Relaxed structures: amorphous Al51Si20Y15La14 oxide

A learned potential made each cell by melting and quenching, and DFT then relaxed it at 0 K.

A cell of the glass, with its volume free (Al19La5O61Si8Y6), relaxed in r2SCAN+rVV10:
99
Lattice="10.6359 0 0 0 10.6359 0 0 0 10.6359" pbc="T T T"
Al 6.413 7.3 0.002
O 2.354 4.112 0.087
Si 0.697 0.141 0.401
O 1.08 1.8 0.45
O 9.586 8.283 0.471
Si 5.106 0.372 0.735
Si 9.193 6.764 0.684
O 4.638 4.762 0.906
O 1.85 9.571 0.86
Y 8.078 10.022 0.935
La 9.286 3.288 1.146
O 7.649 6.586 1.145
O 4.547 1.831 1.208
O 5.307 7.554 1.368
O 10.089 5.793 1.585
O 7.056 3.657 1.66
O 5.606 10.183 2.061
O 0.285 10.565 2.216
O 8.501 1.397 2.382
La 2.735 3.275 2.394
Y 5.956 5.537 2.507
Al 1.557 9.243 2.624
O 0.237 3.828 2.863
Al 4.998 8.541 2.86
O 8.609 9.461 2.913
O 1.147 7.552 2.968
Al 0.478 5.831 3.084
Al 9.552 0.334 3.337
La 6.265 1.833 3.303
O 3.279 8.867 3.306
O 2.236 5.388 3.363
O 2.577 1.248 3.531
O 4.758 3.845 3.577
O 4.62 6.841 3.833
Al 2.8 7.035 3.808
O 10.631 1.474 4.348
O 6.042 8.941 4.34
Al 7.808 9.137 4.38
Al 10.405 3.271 4.45
Si 1.489 0.812 4.593
O 8.689 3.473 4.554
O 1.251 9.802 4.584
O 6.778 5.303 4.699
O 10.391 5.847 4.81
O 8.209 7.607 5.005
O 8.629 0.005 5.053
O 5.4 0.85 5.176
Al 4.929 4.264 5.271
Si 7.564 4.114 5.464
O 2.099 7.072 5.541
O 6.315 3.075 5.603
O 1.051 3.683 5.559
Y 4.106 9.892 5.767
Al 1.127 5.477 6.037
Y 6.221 7.223 5.976
Al 1.231 8.592 5.958
O 2.017 1.207 6.077
Al 9.354 6.808 6.088
O 3.93 3.115 6.25
O 4.884 5.543 6.509
Si 9.013 0.436 6.616
Al 5.185 1.873 6.645
O 10.354 8.144 6.578
Al 2.222 2.994 6.724
O 8.904 2.012 6.888
O 10.492 0.041 7.11
O 7.847 4.417 7.053
O 5.178 8.669 7.205
O 2.226 9.414 7.165
O 2.27 4.811 7.309
O 10.404 5.628 7.303
O 8.048 6.882 7.415
O 4.284 0.586 7.488
O 7.995 10.208 7.545
Al 1.503 0.423 7.714
Al 7.857 2.841 7.944
Al 3.871 5.216 7.854
O 6.318 2.036 8.077
O 1.768 2.182 8.269
Al 7.766 5.547 8.597
Y 5.997 10.279 8.551
La 9.59 8.839 8.737
Si 0.067 5.67 8.92
O 4.331 3.946 9.059
O 0.913 6.986 9.264
O 3.564 6.242 9.365
O 1.212 10.377 9.364
O 7.965 3.727 9.456
O 0.144 4.158 9.51
O 6.332 5.985 9.476
La 2.755 8.568 9.507
O 9.206 6.118 9.688
Al 1.395 2.954 9.782
O 7.09 8.772 9.952
O 4.399 10.118 10.242
Si 3.689 4.892 10.268
Y 5.996 3.137 10.389
O 9.733 0.213 10.507
O 6.534 0.875 10.633

A cell of the glass, with its volume free (Al20La6O62Si7Y6), relaxed in r2SCAN+rVV10:
101
Lattice="11.0696 0 0 0 11.0696 0 0 0 11.0696" pbc="T T T"
Al 8.168 2.878 0.132
O 0.212 3.84 0.056
Al 4.558 4.625 0.165
O 8.269 4.66 0.228
O 2.555 8.08 0.384
Y 6.841 10.512 0.403
O 2.094 10.695 0.381
Y 10.798 10.819 0.618
O 4.025 1.724 0.736
O 6.864 1.834 0.742
O 9.598 1.967 0.829
O 4.758 9.761 0.839
La 10.186 5.949 0.858
O 7.281 8.004 1.123
Si 10.916 2.808 1.269
Al 2.596 0.976 1.397
O 0.957 1.679 1.54
Al 5.423 2.231 1.661
Si 1.641 7.959 1.711
O 5.11 4.015 1.766
O 0.197 8.74 1.821
O 1.314 6.402 1.885
La 4.9 7.778 1.93
O 10.67 3.833 2.496
O 6.957 10.207 2.612
Al 7.663 8.523 2.807
O 2.553 8.549 2.943
O 2.875 0.371 3.021
O 9.595 6.036 3.041
O 5.438 1.635 3.329
Al 4.523 4.407 3.397
O 4.125 6.143 3.571
O 6.575 7.354 3.573
Al 10.746 8.751 3.64
O 9.1 8.909 3.589
O 3.038 3.592 3.727
Si 9.672 4.548 3.672
Al 6.122 0.057 3.836
O 8.373 3.689 3.909
Al 2.329 10.035 3.87
O 0.506 10.35 3.98
La 1.626 5.651 4.083
O 5.211 9.762 4.529
Al 5.616 6.373 4.646
O 5.733 4.588 4.704
O 10.693 4.577 4.942
O 0.518 7.788 4.871
La 3.216 1.701 5.004
O 9.496 0.432 5.233
O 6.876 0.745 5.285
Si 11.066 0.141 5.37
Y 7.086 2.921 5.435
O 0.839 1.54 5.476
O 2.762 10.33 5.509
Si 5.747 8.997 5.87
O 5.355 7.429 5.983
O 2.052 4.782 6.139
Al 8.111 10.843 6.065
O 7.319 9.285 6.17
Al 0.585 8.397 6.543
O 0.138 10.102 6.568
Y 0.127 3.466 6.714
O 8.864 3.065 6.99
O 3.244 2.688 7.178
O 4.879 9.67 7.152
Al 3.022 9.764 7.16
O 2.154 8.223 7.333
O 5.993 2.953 7.352
Si 2.885 4.232 7.389
O 10.464 7.718 7.672
O 8.474 0.13 7.781
O 4.138 5.152 7.891
O 10.912 1.75 8.114
O 2.59 0.045 8.184
Al 9.164 1.675 8.156
Al 5.681 4.331 8.327
O 9.998 5.096 8.257
Al 8.492 4.176 8.392
O 1.661 4.32 8.491
O 7.145 5.28 8.5
Si 10.399 6.576 8.826
Al 5.501 9.503 8.831
Al 1.099 0.711 8.867
Y 9.171 9.418 8.965
La 4.313 1.651 9.215
La 2.85 6.788 9.336
O 6.922 8.622 9.292
O 8.476 2.701 9.443
O 3.916 8.94 9.412
O 0.019 10.569 9.587
O 5.752 11.055 9.56
O 0.615 6.523 9.797
O 9.253 7.168 9.846
O 1.921 1.952 9.88
O 5.335 3.727 9.953
Al 1.645 3.653 10.137
Y 7.13 6.685 10.388
O 2.879 4.652 10.836
Al 3.337 9.607 10.936
O 5.016 6.327 11.037
O 8.896 10.178 10.956

A cell of the glass, with its volume free (Al20La5O61Si8Y5), relaxed in r2SCAN+rVV10:
99
Lattice="10.739 0 0 0 10.739 0 0 0 10.739" pbc="T T T"
Al 9.398 1.828 0.249
O 5.811 2.399 0.207
O 6.53 10.72 0.182
Al 8.979 7.23 0.289
O 1.456 9.122 0.276
Al 5.928 8.419 0.425
O 5.521 6.67 0.76
O 2.665 2.314 0.945
Si 2.768 8.353 0.928
Al 10.678 9.934 0.963
O 4.191 9.19 1.096
Y 6.794 4.261 1.2
Y 10.449 4.621 1.171
Y 4.526 0.779 1.31
Si 3.314 3.823 1.265
O 8.708 3.094 1.435
O 9.105 0.414 1.479
O 9.804 8.466 1.45
O 8.674 6.186 1.685
Al 7.491 10.466 1.658
O 2.114 4.761 1.79
O 6.858 8.873 1.871
O 0.932 0.014 2.252
Al 1.689 1.649 2.338
O 4.5 3.472 2.344
O 2.478 7.626 2.334
O 6.516 0.789 2.712
O 0.494 2.757 2.846
Al 9.683 7.231 2.838
O 0.213 5.996 2.93
Al 1.997 6.085 3.012
O 3.193 1.094 3.099
O 6.973 4.885 3.275
La 6.343 7.297 3.48
La 9.237 2.058 3.643
O 3.805 5.535 3.751
Al 0.779 10.094 3.92
O 8.509 7.651 4.048
Al 4.37 3.859 4.088
O 0.328 8.426 4.205
Al 6.377 0.371 4.39
O 10.106 0.131 4.527
O 6.588 9.387 4.675
Al 3.316 0.921 4.846
Si 7.03 4.442 4.822
O 5.838 3.317 4.93
O 1.855 6.467 4.933
O 3.186 2.856 5.012
O 2.168 10.282 4.967
Al 3.606 6.499 5.209
O 4.883 0.314 5.274
O 7.711 0.989 5.289
O 8.483 3.853 5.308
O 4.563 7.892 5.307
Si 0.815 7.598 5.53
O 6.516 5.75 5.645
La 8.742 9.274 5.735
Al 5.283 9.328 6.045
O 0.779 3.141 6.172
O 10.211 6.996 6.17
Si 2.301 2.745 6.41
O 4.016 5.281 6.376
Y 10.372 4.907 6.573
O 2.6 1.171 6.661
O 1.59 8.391 6.706
Al 2.263 10.059 6.802
La 7.793 2.106 7.235
Al 5.641 5.555 7.213
O 6.7 9.072 7.189
O 3.966 9.733 7.326
O 9.39 0.391 7.598
O 2.851 3.379 7.822
Al 3.056 5.124 7.871
O 1.445 5.729 7.906
O 6.443 4.102 7.951
O 8.991 4.354 8.045
O 7.074 6.467 8.078
O 1.175 10.445 8.202
O 5.991 0.877 8.566
O 4.458 5.955 8.61
O 9.93 8.744 8.626
Si 10.312 10.301 8.613
Si 7.648 4.997 8.665
Al 6.878 8.145 8.655
Al 4.735 10.285 8.82
Y 0.987 7.52 9.114
La 1.874 1.713 9.423
O 5.383 8.739 9.462
O 8.113 1.836 9.743
O 3.715 0.441 9.941
Si 6.595 1.348 10.012
O 10.383 0.201 10.159
O 7.719 5.082 10.23
O 7.656 8.074 10.227
Al 4.311 6.144 10.354
O 10.391 6.384 10.351
O 2.917 7.211 10.461
O 0.121 2.76 10.595
O 3.923 4.462 10.673

A cell of the glass, with its volume free (Al19La5O61Si8Y6), relaxed in r2SCAN+rVV10:
99
Lattice="10.875 0 0 0 10.875 0 0 0 10.875" pbc="T T T"
Al 6.415 4.337 0.02
Al 0.735 5.403 0.163
Si 10.819 0.474 0.273
O 0.501 7.172 0.408
O 7.403 10.47 0.5
O 5.409 5.588 0.584
O 1.247 1.34 0.664
O 9.279 8.5 0.777
O 7.768 3.579 0.896
Y 3.525 4.13 0.854
O 6.883 7.904 1.026
O 3.971 7.906 1.306
Si 7.894 9.14 1.305
O 3.009 10.362 1.37
Al 5.422 7.045 1.535
O 9.898 0.303 1.559
La 5.847 1.225 1.67
O 3.709 2.092 1.659
O 1.574 5.046 1.7
O 9.296 5.623 1.876
Al 2.384 1.02 1.958
Si 8.497 4.273 2.228
Al 3.871 9.229 2.399
Y 10.334 7.443 2.564
O 4.436 4.386 2.755
O 5.36 10.146 2.792
O 9.333 3.056 2.923
O 8.224 9.472 2.893
Al 9.716 10.499 3.126
O 7.243 4.538 3.159
O 5.687 6.978 3.294
Al 1.582 5.153 3.459
O 7.109 1.593 3.605
O 0.049 9.332 3.556
O 2.018 0.926 3.672
Si 8.608 2.121 4.049
Al 6.677 5.807 4.117
O 0.779 6.557 4.106
O 3.389 8.726 4.06
O 1.211 3.675 4.174
Si 4.232 4.443 4.314
O 9.525 0.828 4.364
O 3.132 5.659 4.505
O 8.088 6.845 4.531
La 6.42 8.939 4.579
Al 2.062 2.334 4.751
O 3.745 3.008 4.917
Al 3.603 7.307 5.096
O 5.601 4.774 5.177
La 1.555 9.971 5.219
O 8.281 2.93 5.428
O 10.01 5.333 5.638
La 5.843 2.097 5.71
Al 0.705 6.319 5.964
Si 8.876 6.694 5.988
O 5.112 7.321 6.003
O 1.57 1.626 6.287
O 2.216 7.582 6.262
O 10.312 7.521 6.381
O 4.055 0.793 6.527
Al 9.09 4.097 6.459
O 8.14 8.196 6.628
O 6.215 10.113 6.581
O 8 5.526 6.849
O 10.746 10.091 6.859
O 1.251 5.366 7.368
Al 9.675 8.874 7.487
Al 2.9 1.666 7.644
O 5.792 3.258 7.634
Y 5.869 5.65 7.602
Y 10.785 1.155 7.726
O 9.663 3.079 7.731
Al 4.861 10.533 7.711
Al 2.923 7.712 7.924
Al 6.958 8.924 7.854
O 2.988 3.394 8.031
O 3.658 9.29 7.987
O 3.617 6.055 8.202
Si 2.424 4.865 8.347
O 8.455 9.873 8.49
O 1.784 0.761 8.704
O 6.74 7.358 8.663
O 4.33 1.035 8.936
O 10.185 7.991 9.009
O 5.99 9.962 9.043
Al 5.567 2.301 9.079
O 1.901 8.171 9.318
O 7.159 1.618 9.491
O 7.28 4.733 9.453
Al 7.443 10.778 9.628
Y 8.951 3.154 9.761
O 10 1.151 9.915
O 2.07 4.898 9.971
Y 2.845 10.267 9.964
Si 0.475 8.292 10.09
La 8.441 6.715 10.164
O 10.136 4.866 10.294
O 5.219 3.112 10.593
O 0.565 9.862 10.607

A cell of the glass, with its volume free (Al20La6O62Si7Y6), relaxed in r2SCAN+rVV10:
101
Lattice="10.9368 0 0 0 10.9368 0 0 0 10.9368" pbc="T T T"
O 10.903 9.171 0.037
Al 5.012 1.982 0.069
O 8.219 9.977 0.142
La 8.431 1.746 0.303
O 4.302 3.525 0.288
O 8.652 4.251 0.535
O 7.853 7.206 0.499
O 4.488 8.442 0.479
O 2.691 5.556 0.793
O 1.041 7.377 1.331
O 6.018 1.394 1.358
Al 0.861 1.085 1.46
Al 4.12 4.764 1.51
O 5.371 5.973 1.728
O 10.077 1.203 1.777
Si 1.539 5.961 1.908
Al 8.343 8.156 1.852
Al 0.416 8.986 1.86
O 1.459 10.425 1.857
Al 5.11 7.721 1.969
O 0.614 4.653 2.094
La 7.54 5.109 2.39
O 6.733 8.905 2.383
O 9.708 9.048 2.432
O 8.056 2.675 2.611
O 1.555 1.952 2.818
Al 6.639 1.737 2.933
O 3.709 4.064 3.095
O 8.619 6.864 3.075
O 7.699 0.384 3.346
O 4.043 8.058 3.303
Al 9.369 1.538 3.36
Al 0.771 3.427 3.355
O 2.227 6.228 3.37
Si 7.064 9.866 3.743
O 1.059 8.675 3.756
O 10.087 3.122 4.037
Y 1.876 10.872 4.089
O 5.787 2.528 4.186
O 10.342 0.376 4.342
Al 4.058 2.765 4.28
Al 2.527 7.827 4.293
O 6.105 7.029 4.431
O 5.62 10.09 4.431
Y 9.935 8.004 4.495
Al 2.916 5.066 4.616
O 1.611 3.879 4.815
Al 5.002 8.364 4.836
O 8.046 9.245 4.822
O 3.388 1.32 5.003
O 7.839 4.8 4.977
Al 9.621 4.454 5.141
O 10.512 5.968 5.17
O 3.244 9.247 5.268
O 4.019 3.973 5.618
Al 7.222 6.408 5.601
O 2.894 6.569 5.669
Si 10.517 0.104 5.959
O 1.134 0.562 6.151
Y 6.163 3.717 6.195
O 10.283 9.459 6.298
Y 4.533 10.693 6.405
O 8.503 7.252 6.453
O 5.547 8.568 6.568
Y 2.01 2.658 6.669
O 9.397 0.91 6.792
O 9.858 3.948 6.783
O 6.16 5.81 6.932
O 5.272 1.797 7.112
Y 8.151 9.333 7.072
Al 2.677 6.34 7.444
O 7.603 2.548 7.515
La 10.431 6.188 7.576
Al 9.503 2.489 7.688
O 2.086 4.694 7.763
Al 5.501 7.24 7.761
O 6.824 10.837 8.011
Si 6.521 1.491 8.105
O 0.365 2.223 8.179
O 1.406 7.327 8.218
O 3.958 6.915 8.481
O 2.991 1.886 8.608
O 4.106 10.243 8.571
O 6.607 7.944 8.944
O 9.176 8.487 9.104
O 8.517 5.664 9.154
Si 3.186 0.44 9.294
Al 0.495 0.956 9.364
O 9.186 3.019 9.401
O 1.736 10.623 9.381
O 9.863 0.193 9.537
O 6.237 1.746 9.711
Al 7.991 7.227 9.728
O 10.859 5.017 9.892
La 1.938 3.845 9.962
Si 9.32 4.525 10.039
La 2.286 8.25 10.096
Si 9.579 9.664 10.216
La 5.896 9.834 10.346
O 3.922 0.633 10.739
O 0.982 1.833 10.825

A cell of the glass, with its volume free (Al19La5O61Si8Y6), relaxed in r2SCAN+rVV10:
99
Lattice="10.7248 0 0 0 10.7248 0 0 0 10.7248" pbc="T T T"
O 6.183 2.361 0.079
O 7.723 0.491 0.208
Al 2.137 6.009 0.152
O 8.991 5.249 0.387
O 3.476 7.094 0.508
Al 8.889 9.959 0.483
Si 1.05 3.418 0.934
Y 9.877 7.162 0.862
O 1.091 8.276 0.926
O 10.148 0.389 0.982
Al 9.175 1.887 0.985
Y 7.071 4.286 1
O 5.805 8.24 0.981
O 2.286 2.33 1.053
Al 6.433 1.076 1.415
O 1.53 4.899 1.511
O 8.432 8.719 1.593
O 4.97 4.351 1.708
O 10.508 2.871 1.837
O 4.731 1.307 1.896
O 2.365 10.249 1.882
Al 3.051 1.12 2.098
O 7.742 2.24 2.139
Al 6.811 8.736 2.296
Si 1.572 8.872 2.338
O 6.53 10.453 2.643
O 10.027 6.86 3.039
O 2.411 7.754 3.21
O 0.304 9.27 3.226
O 7.703 4.733 3.27
La 4.213 5.548 3.344
O 6.469 7.48 3.447
La 10.367 4.682 3.744
La 10.491 0.769 3.755
O 2.837 1.351 3.802
Al 7.706 3.017 3.848
Y 5.296 0.626 4.273
O 9.297 2.588 4.278
Al 7.262 6.17 4.285
Al 9.904 8.118 4.342
O 6.364 2.366 4.712
O 9.005 9.615 4.737
O 2.063 5.736 4.785
Si 2.057 7.36 4.809
O 1.335 3.215 4.93
O 3.925 3.578 4.933
Si 2.761 2.45 5.034
O 5.766 5.667 5.116
O 8.548 6.875 5.272
O 0.703 8 5.406
O 3.303 8.098 5.554
O 6.351 10.098 5.585
O 0.686 0.318 5.698
O 10.385 5.164 6.007
O 7.929 4.226 6.094
Al 8.008 9.876 6.144
O 3.222 1.399 6.246
Al 1.309 4.702 6.24
Y 5.656 3.809 6.415
La 5.554 7.96 6.543
Y 2.16 9.736 6.628
Al 8.887 5.919 6.837
Al 10.59 0.873 7.132
O 9.745 2.324 7.053
Si 8.559 3.324 7.3
O 1.966 3.542 7.416
O 7.567 8.714 7.408
O 9.353 10.36 7.407
O 1.918 5.976 7.472
O 4.154 9.783 7.61
O 4.657 5.603 7.668
O 7.12 6.155 7.718
O 9.827 7.207 7.791
Al 2.784 2.008 7.905
O 7.249 2.579 7.948
O 1.291 0.855 8.176
O 4.202 3.176 8.237
O 9.154 4.556 8.244
Al 3.122 4.754 8.18
Al 9.102 8.76 8.232
Al 0.794 7.027 8.325
O 1.364 8.707 8.381
Si 5.89 5.945 8.738
O 6.058 0.342 8.982
Si 4.563 10.541 8.982
O 5.371 7.428 9.26
O 3.476 1.021 9.358
Al 7.153 1.661 9.497
Al 9.671 4.201 9.864
O 2.989 4.84 9.915
O 6.025 4.891 9.916
O 9.546 9.003 9.912
O 0.667 6.384 9.967
La 1.429 10.197 10.139
O 8.674 2.727 10.237
O 0.52 3.493 10.155
O 4.062 9.477 10.18
Y 4.232 3.18 10.58
Si 4.667 8.007 10.643
